Relaxed structures from a DFT study of Ru(CH3)Cl3 adsorbed on Al-terminated RuAl(100)

They can include metastable forms and reference structures, such as a clean host or a free molecule. Learned potentials proposed many of the starting structures, and made any amorphous part.

A slab (Al48CCl3H3Ru37), relaxed in rev-vdW-DF2 with the first 48 atoms held:
92
Lattice="10.7907 0 0 -4.1503 9.9606 0 0 0 27.5" pbc="T T F"
Al 0 0 6
Al 4.15 0.83 6
Al 8.3 1.66 6
Al 1.66 2.49 6
Al 5.81 3.32 6
Al -0.83 4.15 6
Al 3.32 4.98 6
Al 7.471 5.81 6
Al 0.83 6.64 6
Al 4.98 7.471 6
Al -1.66 8.3 6
Al 2.49 9.131 6
Ru 2.075 0.415 7.496
Ru 6.225 1.245 7.496
Ru -0.415 2.075 7.496
Ru 3.735 2.905 7.496
Ru 7.886 3.735 7.496
Ru 1.245 4.565 7.496
Ru 5.395 5.395 7.496
Ru -1.245 6.225 7.496
Ru 2.905 7.056 7.496
Ru 7.055 7.886 7.496
Ru 0.415 8.716 7.496
Ru 4.565 9.546 7.496
Al 0 0 8.993
Al 4.15 0.83 8.993
Al 8.3 1.66 8.993
Al 1.66 2.49 8.993
Al 5.81 3.32 8.993
Al -0.83 4.15 8.993
Al 3.32 4.98 8.993
Al 7.471 5.81 8.993
Al 0.83 6.64 8.993
Al 4.98 7.471 8.993
Al -1.66 8.3 8.993
Al 2.49 9.131 8.993
Ru 2.075 0.415 10.489
Ru 6.225 1.245 10.489
Ru -0.415 2.075 10.489
Ru 3.735 2.905 10.489
Ru 7.886 3.735 10.489
Ru 1.245 4.565 10.489
Ru 5.395 5.395 10.489
Ru -1.245 6.225 10.489
Ru 2.905 7.056 10.489
Ru 7.055 7.886 10.489
Ru 0.415 8.716 10.489
Ru 4.565 9.546 10.489
Al 4.143 0.828 11.968
Al 8.299 1.667 11.978
Al 1.66 2.482 11.969
Al 5.818 3.322 11.968
Al -0.834 4.143 11.972
Al 3.324 4.982 11.965
Al 7.471 5.822 11.991
Al 0.833 6.639 11.969
Al 4.992 7.478 11.989
Al -1.673 8.298 11.989
Al 2.492 9.131 11.971
Al 6.64 9.95 11.991
Ru 2.062 0.389 13.543
Ru 6.219 1.247 13.521
Ru -0.412 2.063 13.518
Ru 3.736 2.905 13.509
Ru 1.252 4.562 13.523
Ru 5.415 5.413 13.511
Ru -1.259 6.227 13.518
Ru 2.918 7.056 13.513
Ru 0.404 8.712 13.511
Ru 4.576 9.535 13.548
Ru 7.88 3.764 13.551
Ru 7.053 7.896 13.55
Al 4.133 0.821 14.784
Al 8.303 1.663 14.782
Al 1.662 2.469 14.783
Al 5.801 3.338 14.785
Al -0.826 4.148 14.784
Al 3.347 4.988 14.779
Al 0.828 6.645 14.776
Al 2.487 9.122 14.782
Al 10.786 0.007 14.949
Al 4.987 7.455 14.935
Al -1.657 8.278 14.937
Al 7.465 5.847 14.983
Ru 7.129 7.556 16.749
Cl -0.007 0.026 17.202
Cl 4.794 7.141 17.199
Cl -1.35 8.084 17.203
H 6.778 4.782 17.251
H 8.541 5.149 17.261
C 7.53 5.585 17.369
H 7.455 5.919 18.428

A slab (Al48CCl3H3Ru37, net moment 1 μB), relaxed in rev-vdW-DF2 with the first 48 atoms held:
92
Lattice="10.7907 0 0 -4.1503 9.9606 0 0 0 27.5" pbc="T T F"
Al 0 0 6
Al 4.15 0.83 6
Al 8.3 1.66 6
Al 1.66 2.49 6
Al 5.81 3.32 6
Al -0.83 4.15 6
Al 3.32 4.98 6
Al 7.471 5.81 6
Al 0.83 6.64 6
Al 4.98 7.471 6
Al -1.66 8.3 6
Al 2.49 9.131 6
Ru 2.075 0.415 7.496
Ru 6.225 1.245 7.496
Ru -0.415 2.075 7.496
Ru 3.735 2.905 7.496
Ru 7.886 3.735 7.496
Ru 1.245 4.565 7.496
Ru 5.395 5.395 7.496
Ru -1.245 6.225 7.496
Ru 2.905 7.056 7.496
Ru 7.055 7.886 7.496
Ru 0.415 8.716 7.496
Ru 4.565 9.546 7.496
Al 0 0 8.993
Al 4.15 0.83 8.993
Al 8.3 1.66 8.993
Al 1.66 2.49 8.993
Al 5.81 3.32 8.993
Al -0.83 4.15 8.993
Al 3.32 4.98 8.993
Al 7.471 5.81 8.993
Al 0.83 6.64 8.993
Al 4.98 7.471 8.993
Al -1.66 8.3 8.993
Al 2.49 9.131 8.993
Ru 2.075 0.415 10.489
Ru 6.225 1.245 10.489
Ru -0.415 2.075 10.489
Ru 3.735 2.905 10.489
Ru 7.886 3.735 10.489
Ru 1.245 4.565 10.489
Ru 5.395 5.395 10.489
Ru -1.245 6.225 10.489
Ru 2.905 7.056 10.489
Ru 7.055 7.886 10.489
Ru 0.415 8.716 10.489
Ru 4.565 9.546 10.489
Al 0.011 0.004 11.977
Al 4.156 0.835 11.99
Al 8.289 1.654 11.992
Al 1.654 2.491 11.983
Al 5.805 3.303 11.989
Al -0.826 4.146 11.971
Al 3.316 4.978 11.976
Al 7.471 5.812 11.968
Al 0.827 6.648 11.973
Al 4.987 7.464 11.972
Al -1.653 8.303 11.975
Al 2.485 9.145 11.988
Ru 2.096 0.421 13.529
Ru 6.206 1.24 13.538
Ru 3.749 2.898 13.545
Ru 7.878 3.719 13.49
Ru 1.235 4.572 13.53
Ru 5.401 5.373 13.517
Ru -1.246 6.224 13.521
Ru 2.904 7.077 13.513
Ru 7.064 7.88 13.532
Ru 0.432 8.739 13.541
Ru 4.563 9.55 13.497
Ru -0.443 2.069 13.555
Al 1.668 2.49 14.791
Al -0.861 4.146 14.797
Al 3.325 4.985 14.782
Al 7.469 5.778 14.789
Al 0.833 6.666 14.79
Al 4.974 7.469 14.78
Al -1.635 8.31 14.794
Al 6.639 9.955 14.79
Al 4.176 0.838 14.998
Al 8.246 1.647 14.972
Al 5.838 3.288 14.956
Al 2.509 9.169 14.96
Ru 6.589 1.3 16.818
Cl 4.011 0.808 17.235
Cl 6.078 3.669 17.176
Cl 2.856 8.872 17.181
C 7.074 1.384 18.837
H 8.174 1.504 18.819
H 6.619 2.245 19.343
H 6.82 0.454 19.362
